Relaxed point defects in Mg4Te3S (Pmn21)

Each is one defect in a periodic cell, named by the atoms that it adds and removes. Nearby atoms may have rearranged, and its site needn't be the most stable one. Unless it was free, the lattice is the bulk crystal's, which may come from another functional.

Mg in place of one S atom (Mg25S5Te18, charge +2), relaxed in r2SCAN+rVV10:
48
Lattice="0 7.6472 -7.1713 8.8371 0 -7.1713 -8.8371 -7.6472 -7.1713" pbc="T T T"
Mg 0.076 -1.197 -18.192
Mg 2.449 2.529 -17.879
Te 0.052 1.292 -17.043
Te -2.119 -2.507 -16.925
Mg 4.534 1.332 -14.675
Mg -4.386 1.429 -14.668
Mg 0.044 -6.521 -14.364
Mg 2.053 -2.352 -14.252
Mg 6.872 5.155 -14.334
Mg 0.064 0.939 -14.239
Mg -1.48 -2.145 -14.07
Te -2.182 -4.967 -13.559
Te -4.293 -1.201 -13.585
Te -2.124 2.515 -13.525
Te 2.279 2.479 -13.523
Te 4.455 6.242 -13.418
Mg 0.091 -1.248 -11.186
Mg 2.441 2.473 -10.762
Mg 6.666 2.468 -10.767
Mg -6.327 -5.082 -10.746
Mg -2.293 -5.085 -10.7
Mg -4.346 -0.976 -10.723
Mg 4.523 -0.898 -10.717
Mg -2.334 2.533 -10.749
Mg 4.548 6.713 -10.684
S -4.324 -6.257 -9.956
Te -2.116 -2.424 -9.959
Te 2.305 -2.416 -9.979
Te 0.069 1.27 -9.986
S -4.351 1.359 -9.962
Te -6.57 -2.443 -9.907
Te -2.135 5.204 -9.928
S 4.554 1.512 -9.788
Te 2.384 5.139 -9.795
Mg 4.598 4.001 -8.155
Mg 4.542 1.039 -7.34
Mg 2.031 -2.527 -7.214
Mg 0.133 1.01 -7.21
Mg -1.965 -2.45 -7.145
Mg 1.962 5.351 -6.99
S 0.093 -1.302 -6.351
Te -2.047 2.507 -6.355
Te 2.383 2.606 -6.409
Te -6.621 -5.046 -6.326
Te -4.35 -1.183 -6.323
S -0.055 6.464 -6.294
Mg 0.098 -1.312 -3.905
Te 0.18 1.226 -2.801

Mg in place of one S atom (Mg25S5Te18, charge -2), relaxed in r2SCAN+rVV10:
48
Lattice="0 7.6472 -7.1713 8.8371 0 -7.1713 -8.8371 -7.6472 -7.1713" pbc="T T T"
Mg -0.028 -1.255 -18.251
Mg 2.356 2.535 -18.01
Te -0.007 1.29 -17.199
Mg -2.262 -1.678 -14.739
Mg 4.369 1.305 -14.672
Mg -4.446 1.538 -14.7
Mg 2.387 -1.73 -14.58
Mg 0.105 0.142 -14.407
Mg -0.011 -6.442 -14.295
Mg 6.75 5.244 -14.245
Te -2.197 -4.81 -13.644
Te -4.749 -1.033 -13.65
Te -2.054 2.266 -13.511
Te 2.098 2.35 -13.51
Mg -0.024 -2.596 -13.317
Mg -4.369 -1.009 -10.88
Mg -6.441 -5.175 -10.803
Mg -2.342 -5.07 -10.846
Mg 0.014 -1.49 -10.837
Mg -2.377 2.38 -10.755
Mg 2.352 2.386 -10.774
Mg 6.428 2.384 -10.846
Mg 4.364 6.685 -10.773
Mg 4.426 -1.065 -10.624
Te -6.573 -2.52 -10.172
Te 6.505 5.069 -10.24
S -4.392 -6.278 -10.005
S -4.465 1.294 -9.988
Te 2.226 5.081 -9.955
Te 0.001 1.157 -9.875
S 4.417 1.306 -9.94
Te -2.196 5.053 -9.871
Te 2.351 -2.584 -9.679
Te -2.371 -2.542 -9.699
Mg 4.449 1.485 -7.503
Mg 1.846 5.204 -7.174
Mg -0.028 0.916 -7.138
Mg -1.888 -2.691 -6.987
Mg 2.159 -2.597 -6.94
Te -6.672 -4.762 -6.469
Te 4.418 -1.051 -6.369
Te -2.195 2.542 -6.433
Te 2.133 2.528 -6.403
S -0.091 6.488 -6.393
S 0.105 -1.391 -6.281
Te -4.009 -1.127 -6.185
Mg -0.014 -1.353 -3.841
Te 0.004 1.223 -2.786

Mg in place of one S atom (Mg25S5Te18, charge -4), loosely relaxed in r2SCAN+rVV10:
48
Lattice="0 7.6472 -7.1713 8.8371 0 -7.1713 -8.8371 -7.6472 -7.1713" pbc="T T T"
Mg 2.527 2.562 -18.369
Te 0.091 1.502 -17.59
Mg -0.115 -1.053 -16.346
Mg -2.706 0.325 -14.995
Mg 4.194 1.299 -14.759
Mg 0.16 1.775 -14.817
Mg 1.582 -2.85 -14.676
Mg 0.085 -6.71 -14.297
Mg -1.723 -2.509 -14.261
Mg 6.74 5.187 -14.347
Te -2.206 -5.214 -13.702
Te 4.103 -1.224 -13.649
Mg 0.224 -0.618 -13.602
Te -4.374 -1.402 -13.55
Te -2.151 2.705 -13.464
Te 2.335 2.882 -13.451
Mg -0.274 -1.523 -11.109
Mg -2.442 -5.16 -10.954
Mg 4.237 -1.026 -10.893
Mg 6.381 2.429 -10.852
Mg -4.435 -1.038 -10.844
Mg 4.338 6.51 -10.761
Mg -2.295 2.41 -10.722
Mg 2.268 2.524 -10.696
Mg -6.303 -5.283 -10.444
Te -6.734 -2.521 -10.446
S -4.442 1.333 -10.054
Te 6.495 5.009 -10.063
Te 2.145 -2.562 -9.965
S 4.319 1.281 -10.04
S -4.193 -6.501 -9.906
Te 0.006 1.129 -9.809
Te -2.417 -2.611 -9.744
Te 2.138 5.109 -9.696
Mg 4.367 1.367 -7.584
Mg 2.013 -2.24 -7.214
Mg -2.227 -2.31 -6.978
Mg -0.022 1.062 -7.045
Te -6.341 -5.376 -6.764
Mg 1.916 5.178 -6.553
Te -2.33 2.454 -6.474
Te 4.39 -1.126 -6.399
S -0.176 6.323 -6.397
S -0.063 -1.277 -6.281
Te 2.225 2.388 -6.196
Mg -0.008 -1.369 -3.797
Te -2.367 -2.509 -2.823
Te -0.04 1.222 -2.817

Mg in place of one S atom (Mg25S5Te18, charge +1, atomic moments summing to 0.3 μB), relaxed in r2SCAN+rVV10:
48
Lattice="0 7.6472 -7.1713 8.8371 0 -7.1713 -8.8371 -7.6472 -7.1713" pbc="T T T"
Mg 0.071 -1.205 -18.151
Mg 2.461 2.523 -17.88
Te 0.07 1.281 -17.006
Te -2.154 -2.496 -16.887
Mg 4.571 1.329 -14.675
Mg -4.393 1.457 -14.632
Mg 0.051 -6.466 -14.319
Mg 6.832 5.178 -14.325
Mg 2.074 -2.138 -14.156
Mg 0.179 0.702 -14.177
Mg -1.676 -2.064 -13.925
Te -4.508 -1.183 -13.568
Te -2.034 2.44 -13.569
Te 2.306 2.484 -13.557
Te -2.228 -4.975 -13.546
S 8.705 6.507 -13.432
Mg 0.139 -1.251 -11.432
Mg 4.547 -0.919 -10.758
Mg 2.447 2.449 -10.8
Mg -2.305 2.504 -10.798
Mg 6.645 2.496 -10.754
Mg -6.339 -5.068 -10.73
Mg -2.282 -5.096 -10.679
Mg -4.337 -1.004 -10.712
Mg 4.528 6.711 -10.656
Te -2.052 -2.421 -10.01
Te 2.31 -2.405 -10.007
Te 0.085 1.221 -10.021
S -4.327 1.35 -9.971
S -4.336 -6.252 -9.933
Te -6.566 -2.442 -9.866
Te -2.125 5.173 -9.924
S 4.548 1.48 -9.813
Te 2.356 5.11 -9.81
Mg 4.553 4.048 -8.103
Mg 4.538 1.044 -7.359
Mg -1.872 -2.516 -7.204
Mg 2.067 -2.533 -7.243
Mg 0.135 0.992 -7.248
Mg 1.834 5.335 -7.011
S 0.135 -1.311 -6.36
Te -4.173 -1.192 -6.353
Te 2.362 2.595 -6.41
Te -6.618 -4.944 -6.327
Te -2.014 2.53 -6.35
Te 4.435 -1.386 -6.228
Mg 0.089 -1.304 -3.913
Te 0.161 1.229 -2.777

Mg in place of one S atom (Mg25S5Te18, charge -1, atomic moments summing to 0.3 μB), relaxed in r2SCAN+rVV10:
48
Lattice="0 7.6472 -7.1713 8.8371 0 -7.1713 -8.8371 -7.6472 -7.1713" pbc="T T T"
Mg 0.042 -1.283 -18.231
Mg 2.371 2.437 -17.934
Te -0.022 1.235 -17.114
Mg -2.452 -1.709 -14.856
Mg 4.424 1.305 -14.689
Mg -4.527 1.519 -14.632
Mg -0.04 -6.509 -14.315
Mg -0.082 0.176 -14.326
Mg 6.745 5.245 -14.231
Mg 2.273 -1.843 -14.081
Te -2.236 -4.923 -13.587
Te -4.821 -1.047 -13.575
Te 2.09 2.3 -13.594
Te 2.077 -4.81 -13.542
Te -2.107 2.306 -13.538
Mg -0.354 -2.697 -13.341
Mg 0.365 -1.319 -11.008
Mg 2.411 2.424 -10.864
Mg 4.339 6.764 -10.854
Mg -2.355 -5.121 -10.763
Mg -4.369 -1.062 -10.792
Mg -2.349 2.404 -10.763
Mg 6.458 2.398 -10.845
Mg -6.455 -5.045 -10.702
Mg 4.543 -1.062 -10.646
Te 6.489 5.113 -10.32
S -4.407 1.273 -9.989
S 4.434 1.316 -9.973
Te 2.262 5.102 -10.025
S -4.428 -6.244 -9.944
Te -2.118 -2.473 -9.94
Te 0.071 1.222 -9.909
Te -2.119 5.057 -9.868
Te -6.574 -2.43 -9.821
Te 2.452 -2.621 -9.75
Mg 4.365 1.493 -7.536
Mg 1.822 5.195 -7.269
Mg -1.861 -2.677 -7.177
Mg 0.021 0.945 -7.155
Mg 2.125 -2.62 -7.01
S 0.095 -1.387 -6.351
Te 4.378 -1.057 -6.439
Te -2.172 2.534 -6.439
S -0.074 6.451 -6.368
Te 2.133 2.589 -6.322
Te -3.996 -1.162 -6.245
Mg 0.013 -1.334 -3.904
Te 0.02 1.233 -2.786

Mg in place of one S atom (Mg25S5Te18, charge -3, atomic moments summing to 0.2 μB), loosely relaxed in r2SCAN+rVV10:
48
Lattice="0 7.6472 -7.1713 8.8371 0 -7.1713 -8.8371 -7.6472 -7.1713" pbc="T T T"
Mg 2.513 2.529 -18.299
Te 0.114 1.452 -17.454
Mg -0.147 -1.153 -16.379
Mg -2.891 0.472 -14.905
Mg 4.275 1.306 -14.773
Mg -2.02 -2.751 -14.68
Mg -0.036 1.658 -14.679
Mg 1.686 -2.728 -14.499
Mg 0.128 -6.724 -14.309
Mg 6.782 5.208 -14.276
Te -2.208 -5.322 -13.664
Te -4.403 -1.439 -13.603
Te 4.155 -1.176 -13.6
Mg -0.347 -0.856 -13.575
Te 2.245 2.701 -13.511
Te -2.291 2.818 -13.446
Mg -2.377 -5.146 -10.904
Mg -0.023 -1.281 -10.888
Mg -4.397 -1.048 -10.866
Mg 4.333 -1.025 -10.848
Mg 6.429 2.359 -10.832
Mg 2.319 2.49 -10.75
Mg 4.355 6.596 -10.809
Mg -2.321 2.454 -10.719
Mg -6.29 -5.229 -10.446
Te 6.517 5.02 -10.31
Te -6.621 -2.511 -10.161
S -4.419 1.311 -10.063
S 4.352 1.29 -10.01
S -4.184 -6.455 -9.895
Te 2.25 -2.573 -9.915
Te -2.311 5.149 -9.933
Te 2.19 5.115 -9.864
Te -2.289 -2.544 -9.85
Te 0.027 1.298 -9.723
Mg 4.328 1.325 -7.556
Mg 1.984 -2.351 -7.175
Mg -2.22 -2.249 -7.115
Mg 0.011 1.103 -6.977
Mg 1.932 5.167 -6.985
Te -6.366 -5.329 -6.683
Te 4.355 -1.183 -6.416
Te -2.316 2.478 -6.441
S -0.073 6.306 -6.43
S -0.066 -1.265 -6.324
Te 2.25 2.482 -6.166
Mg -0.028 -1.364 -3.844
Te 0.01 1.212 -2.814

Mg in place of one Te atom (Mg25S6Te17, charge +2), relaxed in r2SCAN+rVV10:
48
Lattice="0 7.6472 -7.1713 8.8371 0 -7.1713 -8.8371 -7.6472 -7.1713" pbc="T T T"
Mg -0.137 -0.959 -18.289
Mg 0.811 2.114 -18.009
Te -2.279 -2.396 -17.222
Mg -4.489 1.238 -14.732
Mg 4.294 1.243 -14.693
Mg -0.107 -6.676 -14.529
Mg -2.152 -2.445 -14.431
Mg 1.899 -2.416 -14.411
Mg 6.701 5.21 -14.342
Te -2.196 -5.115 -13.606
Te -4.503 -1.243 -13.557
Te 2.075 2.478 -13.611
S -0.132 -1.368 -13.477
Te -2.447 2.553 -13.264
Mg -0.147 1.01 -13.023
Mg -4.764 3.118 -11.556
Mg -0.078 -1.702 -11.055
Mg 6.497 2.545 -10.861
Mg -2.348 -5.467 -10.835
Mg -6.476 -5.04 -10.801
Mg -4.408 -1.096 -10.781
Mg 2.505 2.523 -10.839
Mg 4.254 6.628 -10.818
Mg 4.305 -0.996 -10.743
Mg -2.126 2.297 -10.174
S -4.49 -6.332 -10.002
Te 2.208 -2.921 -10.033
Te -6.773 -2.33 -10.001
Te 0.245 0.941 -10.035
S -4.322 1.24 -9.968
S 4.479 1.331 -10.028
Te -2.335 5.074 -9.986
Te 2.096 5.106 -9.969
Te -2.309 -2.792 -9.908
Mg 4.398 1.368 -7.56
Mg -2.108 -2.503 -7.15
Mg 1.985 -2.507 -7.202
Mg 1.927 5.203 -7.174
Mg 0.022 0.994 -7.11
Te 4.308 -1.194 -6.456
Te -2.254 2.481 -6.531
Te -6.737 -5.131 -6.358
S -0.057 -1.362 -6.447
Te 2.178 2.549 -6.413
S -0.102 6.375 -6.41
Te -4.523 -1.292 -6.347
Mg -0.084 -1.344 -3.984
Te -0.002 1.235 -2.93

Mg in place of one Te atom (Mg25S6Te17, charge +4), relaxed in r2SCAN+rVV10:
48
Lattice="0 7.6472 -7.1713 8.8371 0 -7.1713 -8.8371 -7.6472 -7.1713" pbc="T T T"
Mg 0.05 -1.419 -18.352
Te -2.206 -2.467 -17.19
Te -0.049 1.194 -17.187
Mg 2.47 2.341 -16.641
Mg -4.057 0.988 -14.849
Mg 4.727 1.125 -14.599
Mg -2.057 -2.404 -14.453
Mg 2.095 -1.87 -14.519
Mg 6.851 5.017 -14.406
Mg -0.085 1.074 -14.273
Te 2.314 2.43 -13.757
Te -4.471 -1.316 -13.554
Te -1.843 -5.067 -13.489
S -0.02 -1.311 -13.487
Te -2.278 2.517 -13.518
Mg -0.01 -3.989 -11.482
Mg -0.005 -0.959 -11.026
Mg 4.415 6.557 -10.969
Mg -2.626 -5.297 -10.774
Mg -6.487 -5.176 -10.795
Mg -4.399 -1.044 -10.81
Mg 4.531 -0.992 -10.778
Mg 2.51 2.506 -10.85
Mg 6.499 2.513 -10.795
Mg -2.387 2.519 -10.711
Te 2.184 -2.63 -10.242
Te -2.122 -2.592 -10.063
Te 2.253 5.128 -10.125
S -4.542 -6.449 -10.007
S 4.487 1.333 -10.016
Te 0.092 1.452 -9.957
Te -2.168 5.16 -9.997
Te -6.575 -2.533 -9.948
S -4.29 1.207 -9.878
Mg 4.489 1.343 -7.574
Mg 8.463 0.576 -7.528
Mg 2.051 5.082 -7.371
Mg -1.908 -2.531 -7.253
Mg 2.123 -2.455 -7.294
Mg 0.184 1.006 -7.191
Te 4.522 -1.228 -6.574
S 0.095 -1.359 -6.535
Te -4.293 -1.387 -6.356
Te -2.026 2.44 -6.354
Te 2.36 2.525 -6.376
S 0.051 6.175 -6.437
Mg 0.03 -1.364 -4.079
Te 0.021 1.192 -2.918

Mg in place of one Te atom (Mg25S6Te17, charge -2), relaxed in r2SCAN+rVV10:
48
Lattice="0 7.6472 -7.1713 8.8371 0 -7.1713 -8.8371 -7.6472 -7.1713" pbc="T T T"
Mg -0.048 -0.339 -18.36
Mg 2.516 1.604 -18.358
Te -2.104 -2.358 -17.239
Mg 0.173 2.125 -16.874
Mg -4.306 1.379 -14.778
Mg 4.356 1.325 -14.634
Mg -2.045 -2.326 -14.467
Mg 2.009 -2.313 -14.461
Mg -0.019 -6.535 -14.423
Mg -0.059 1.069 -14.31
Mg 6.8 5.249 -14.259
Te -2.249 -5 -13.763
S -0.018 -1.291 -13.473
Te -4.401 -1.12 -13.498
Te 2.218 2.53 -13.357
Te -2.252 2.543 -13.305
Mg -2.35 -5.923 -11.032
Mg 0.017 -1.51 -11.02
Mg 4.382 6.573 -10.754
Mg -4.248 -1.22 -10.657
Mg 4.334 -1.126 -10.726
Mg 6.396 2.568 -10.669
Mg -6.552 -5.001 -10.576
Mg -2.28 2.423 -10.556
Mg 2.379 2.431 -10.626
Te -6.764 -2.24 -10.061
S -4.587 -6.386 -10.032
Te -2.14 -2.957 -9.97
Te 2.229 -2.875 -10.028
S -4.201 1.119 -9.882
S 4.405 1.239 -9.942
Te -2.222 5.128 -9.881
Te 2.197 5.103 -9.859
Te 0.066 1.045 -9.836
Mg 4.36 1.358 -7.492
Mg 2.012 -2.553 -7.257
Mg -2.033 -2.555 -7.192
Mg 2.027 5.265 -7.057
Mg -0.005 1.039 -7.032
Te -6.585 -5.01 -6.71
S -0.001 -1.359 -6.386
Te -4.393 -1.231 -6.364
Te 4.338 -1.202 -6.397
S -0.016 6.45 -6.435
Te -2.241 2.556 -6.334
Te 2.185 2.584 -6.271
Mg -0.001 -1.367 -3.916
Te -0.072 1.213 -2.892

Mg in place of one Te atom (Mg25S6Te17, charge -4), loosely relaxed in r2SCAN+rVV10:
48
Lattice="0 7.6472 -7.1713 8.8371 0 -7.1713 -8.8371 -7.6472 -7.1713" pbc="T T T"
Mg 2.312 2.073 -18.057
Mg 0.058 -0.053 -17.343
Te -2.119 -2.362 -17.198
Mg -4.329 1.307 -14.839
Mg 4.399 1.281 -14.685
Mg 2.071 -2.44 -14.476
Mg 0.083 0.698 -14.503
Mg -2.076 -2.469 -14.422
Mg 6.814 5.281 -14.334
Te -2.247 -5.149 -13.757
Te -4.463 -1.198 -13.62
Te -2.123 2.37 -13.488
S 0.001 -1.55 -13.427
Te 2.211 2.37 -13.398
Mg 0.069 -6.573 -12.934
Mg -0.021 -1.525 -10.996
Mg -2.313 -5.675 -10.919
Mg 4.523 -0.956 -10.931
Mg -6.576 -5.125 -10.768
Mg -4.572 -0.978 -10.8
Mg 4.401 6.537 -10.829
Mg -2.316 2.444 -10.744
Mg 2.397 2.4 -10.664
Mg 6.568 2.577 -10.701
Te -2.426 -2.618 -10.164
Te 2.41 -2.544 -10.152
S -4.569 -6.415 -10.115
Te -6.809 -2.423 -10.068
S -4.321 1.322 -9.954
S 4.501 1.334 -9.998
Te -2.186 5.124 -9.98
Te 2.187 5.083 -9.97
Te 0.022 1.09 -9.908
Mg -0.038 -4.942 -9.347
Mg 4.393 1.216 -7.541
Mg 1.83 -2.776 -7.436
Mg -1.853 -2.738 -7.443
Mg 1.923 5.28 -7.17
Mg -0.024 1.005 -7.097
Te -6.503 -5.082 -6.581
S -0.002 -1.386 -6.46
Te 4.25 -1.351 -6.473
Te -4.257 -1.315 -6.539
Te 2.201 2.541 -6.441
Te -2.229 2.554 -6.383
S -0.046 6.342 -6.357
Mg 0.01 -1.291 -3.988
Te -0.01 1.18 -2.83

Mg in place of one Te atom (Mg25S6Te17, charge +3, atomic moments summing to 0.2 μB), relaxed in r2SCAN+rVV10:
48
Lattice="0 7.6472 -7.1713 8.8371 0 -7.1713 -8.8371 -7.6472 -7.1713" pbc="T T T"
Mg -0.067 -1.598 -18.432
Te -2.323 -2.439 -17.19
Mg -4.45 1.201 -14.695
Mg 4.29 1.228 -14.708
Mg -0.045 -6.72 -14.497
Mg -2.118 -2.458 -14.393
Mg 1.9 -2.409 -14.366
Mg 6.685 5.173 -14.418
Te -2.129 -5.143 -13.556
Te -4.497 -1.293 -13.566
Te 2.092 2.469 -13.62
S -0.119 -1.36 -13.454
Te -2.431 2.529 -13.282
Mg -0.131 1.028 -13.013
Mg -4.66 3.247 -11.546
Mg 0.856 -5.22 -10.965
Mg -0.035 -1.615 -11.03
Mg -2.789 -5.097 -10.912
Mg 2.504 2.539 -10.859
Mg 6.435 2.525 -10.894
Mg 4.272 6.64 -10.872
Mg -6.59 -5.12 -10.753
Mg -4.403 -1.007 -10.818
Mg 4.31 -0.947 -10.733
Mg -2.138 2.269 -10.07
S -4.589 -6.355 -9.962
Te 2.224 -2.859 -10.005
Te -6.666 -2.406 -9.952
Te 0.265 0.991 -10.017
S -4.368 1.297 -9.982
S 4.455 1.355 -9.998
Te -2.356 5.053 -10.046
Te 2.12 5.122 -10.018
Te -2.291 -2.63 -9.856
Mg 4.419 1.369 -7.538
Mg 1.975 5.135 -7.253
Mg 1.992 -2.515 -7.157
Mg -2.106 -2.51 -7.079
Mg 0.054 0.976 -7.108
Te -2.239 2.461 -6.564
Te 4.339 -1.2 -6.482
S -0.074 6.285 -6.487
S -0.046 -1.366 -6.436
Te 2.199 2.529 -6.366
Te -6.711 -5.137 -6.345
Te -4.526 -1.294 -6.32
Mg -0.087 -1.355 -3.986
Te -0.099 1.208 -2.891

Mg in place of one Te atom (Mg25S6Te17, charge +1, atomic moments summing to 0.3 μB), loosely relaxed in r2SCAN+rVV10:
48
Lattice="0 7.6472 -7.1713 8.8371 0 -7.1713 -8.8371 -7.6472 -7.1713" pbc="T T T"
Mg -0.323 -0.782 -18.276
Mg 1.082 1.9 -17.668
Te -2.321 -2.459 -17.221
Mg -4.513 1.278 -14.76
Mg 4.309 1.236 -14.719
Mg -0.109 -6.637 -14.487
Mg 1.911 -2.426 -14.467
Mg -2.161 -2.448 -14.447
Mg 6.706 5.221 -14.343
Te -2.216 -5.087 -13.613
Te -4.504 -1.219 -13.577
Te 2.099 2.483 -13.603
S -0.124 -1.381 -13.495
Te -2.434 2.553 -13.273
Mg -0.134 0.997 -13.066
Mg -4.804 3.132 -11.542
Mg -0.092 -1.763 -11.074
Mg 6.495 2.523 -10.854
Mg -2.222 -5.691 -10.836
Mg -6.495 -5.002 -10.775
Mg -4.432 -1.121 -10.789
Mg 2.496 2.533 -10.827
Mg 4.269 6.653 -10.799
Mg 4.277 -0.959 -10.728
Mg -2.097 2.303 -10.242
Te -6.859 -2.274 -10.058
Te 0.255 0.91 -10.052
S -4.516 -6.308 -10.019
Te 2.246 -2.826 -10.021
S -4.276 1.23 -9.985
S 4.471 1.357 -10.01
Te -2.354 5.078 -9.993
Te 2.086 5.118 -9.967
Te -2.331 -2.869 -9.95
Mg 4.401 1.389 -7.54
Mg -2.113 -2.512 -7.205
Mg 1.995 -2.495 -7.21
Mg 1.915 5.224 -7.159
Mg 0.02 0.99 -7.133
S -0.065 -1.366 -6.455
Te -2.251 2.482 -6.529
Te -6.719 -5.105 -6.385
Te -4.516 -1.292 -6.353
Te 4.311 -1.182 -6.442
Te 2.16 2.558 -6.406
S -0.115 6.393 -6.405
Mg -0.101 -1.343 -3.984
Te -0.004 1.227 -2.916

Mg in place of one Te atom (Mg25S6Te17, charge -1, atomic moments summing to 0.3 μB), relaxed in r2SCAN+rVV10:
48
Lattice="0 7.6472 -7.1713 8.8371 0 -7.1713 -8.8371 -7.6472 -7.1713" pbc="T T T"
Mg 2.638 1.551 -18.498
Mg 0.15 -0.414 -18.264
Te -2.089 -2.312 -17.209
Mg 0.38 2.222 -16.922
Mg -4.346 1.334 -14.769
Mg 4.358 1.337 -14.646
Mg -0.021 -6.558 -14.455
Mg -2.078 -2.425 -14.423
Mg 2.013 -2.306 -14.417
Mg -0.217 1.027 -14.365
Mg 6.8 5.267 -14.244
Te -2.224 -5.089 -13.594
S -0.06 -1.3 -13.514
Te -4.429 -1.152 -13.485
Te 2.112 2.474 -13.481
Te -2.302 2.553 -13.332
Mg 0 -1.479 -11.056
Mg -2.337 -5.704 -10.779
Mg 4.364 6.55 -10.777
Mg -4.262 -1.202 -10.652
Mg 4.358 -1.111 -10.697
Mg 2.37 2.42 -10.713
Mg 6.409 2.6 -10.718
Mg -6.544 -5.044 -10.612
Mg -2.253 2.428 -10.57
Te 2.184 -2.91 -10.064
S -4.559 -6.407 -10.028
Te -6.723 -2.3 -10.014
Te -2.155 -2.877 -9.934
Te 0.081 1.05 -9.861
S -4.186 1.134 -9.898
S 4.412 1.277 -9.947
Te -2.217 5.127 -9.873
Te 2.187 5.081 -9.88
Mg 4.369 1.36 -7.481
Mg 1.987 -2.549 -7.271
Mg -2.059 -2.513 -7.153
Mg -0.005 1.04 -7.053
Mg 1.992 5.253 -7.071
Te -6.606 -5.017 -6.737
S -0.008 -1.349 -6.388
Te 4.314 -1.223 -6.418
Te -2.244 2.568 -6.354
S -0.019 6.47 -6.36
Te -4.413 -1.201 -6.328
Te 2.182 2.582 -6.278
Mg -0.007 -1.36 -3.922
Te -0.086 1.222 -2.894

Mg in place of one Te atom (Mg25S6Te17, charge -3, atomic moments summing to 0.3 μB), loosely relaxed in r2SCAN+rVV10:
48
Lattice="0 7.6472 -7.1713 8.8371 0 -7.1713 -8.8371 -7.6472 -7.1713" pbc="T T T"
Mg 2.492 1.708 -18.248
Mg -0.009 -0.43 -17.799
Te -2.155 -2.433 -17.177
Mg 0.008 0.853 -14.762
Mg -4.298 1.359 -14.808
Mg 4.407 1.373 -14.671
Mg -2.074 -2.363 -14.403
Mg 2.056 -2.37 -14.422
Mg 6.869 5.299 -14.278
Te -2.331 -5.031 -13.801
S -0.001 -1.349 -13.504
Te -4.444 -1.13 -13.52
Te -2.102 2.476 -13.513
Te 2.149 2.48 -13.533
Mg 0.017 -6.432 -13.068
Mg -2.426 -5.895 -11.079
Mg 0.012 -1.47 -11.051
Mg 4.399 -1.074 -10.764
Mg -2.27 2.438 -10.759
Mg 2.362 2.424 -10.787
Mg 4.373 6.511 -10.757
Mg -6.62 -5.147 -10.669
Mg -4.344 -1.15 -10.689
Mg 6.519 2.49 -10.653
S -4.604 -6.443 -10.063
Mg 0.046 -5.293 -9.984
Te -2.211 -2.818 -10.036
Te 2.275 -2.726 -10.036
Te -6.712 -2.418 -10.013
S 4.401 1.287 -10.029
Te 0.05 1.089 -9.906
S -4.198 1.198 -9.937
Te -2.205 5.102 -9.925
Te 2.162 5.065 -9.914
Mg 4.313 1.331 -7.575
Mg -2.019 -2.55 -7.257
Mg 2.018 -2.529 -7.271
Mg -0.034 1.051 -7.097
Mg 1.948 5.303 -7.088
Te -6.482 -5.015 -6.62
S -0.003 -1.335 -6.414
Te -4.349 -1.197 -6.407
Te 4.357 -1.211 -6.412
Te -2.223 2.589 -6.327
Te 2.158 2.576 -6.344
S -0.017 6.398 -6.22
Mg -0.008 -1.273 -3.928
Te -0.046 1.159 -2.706

Mg in place of one Te atom (Mg25S6Te17, charge -5, atomic moments summing to 0.3 μB), relaxed in r2SCAN+rVV10:
48
Lattice="0 7.6472 -7.1713 8.8371 0 -7.1713 -8.8371 -7.6472 -7.1713" pbc="T T T"
Mg 2.241 2.134 -18.056
Mg 0.078 0.085 -17.289
Te -2.127 -2.371 -17.175
Mg -4.351 1.302 -14.84
Mg 4.391 1.24 -14.707
Mg 2.092 -2.452 -14.455
Mg -2.083 -2.503 -14.394
Mg 0.072 0.701 -14.449
Mg 6.743 5.249 -14.381
Te -2.227 -5.189 -13.727
Te -4.48 -1.207 -13.63
Te -2.15 2.342 -13.485
S 0.004 -1.564 -13.416
Te 2.232 2.328 -13.382
Mg 0.066 -6.718 -12.912
Mg -0.035 -1.581 -10.971
Mg 4.543 -0.96 -11.016
Mg -2.237 -5.648 -10.883
Mg 4.435 6.549 -10.877
Mg -4.621 -0.938 -10.811
Mg -2.314 2.428 -10.751
Mg -6.539 -5.099 -10.748
Mg 2.405 2.368 -10.663
Mg 6.564 2.588 -10.692
Te -2.492 -2.592 -10.205
Te 2.445 -2.503 -10.181
S -4.54 -6.411 -10.122
Te -6.828 -2.404 -10.055
S 4.516 1.306 -10
S -4.355 1.362 -9.974
Te -2.187 5.121 -10.016
Te 2.225 5.067 -10.004
Te 0.021 1.074 -9.887
Mg -0.044 -4.788 -9.219
Mg -1.61 -2.768 -7.516
Mg 1.567 -2.829 -7.502
Mg 4.423 1.169 -7.536
Mg 1.946 5.233 -7.226
Mg -0.013 1.067 -7.067
Te -6.54 -5.109 -6.58
Te -4.194 -1.36 -6.604
Te 4.201 -1.392 -6.501
S -0.064 6.265 -6.54
Te -2.258 2.55 -6.376
Te 2.246 2.542 -6.43
S 0.004 -1.244 -6.322
Mg 0.031 -1.219 -3.885
Te 0.006 1.255 -2.766
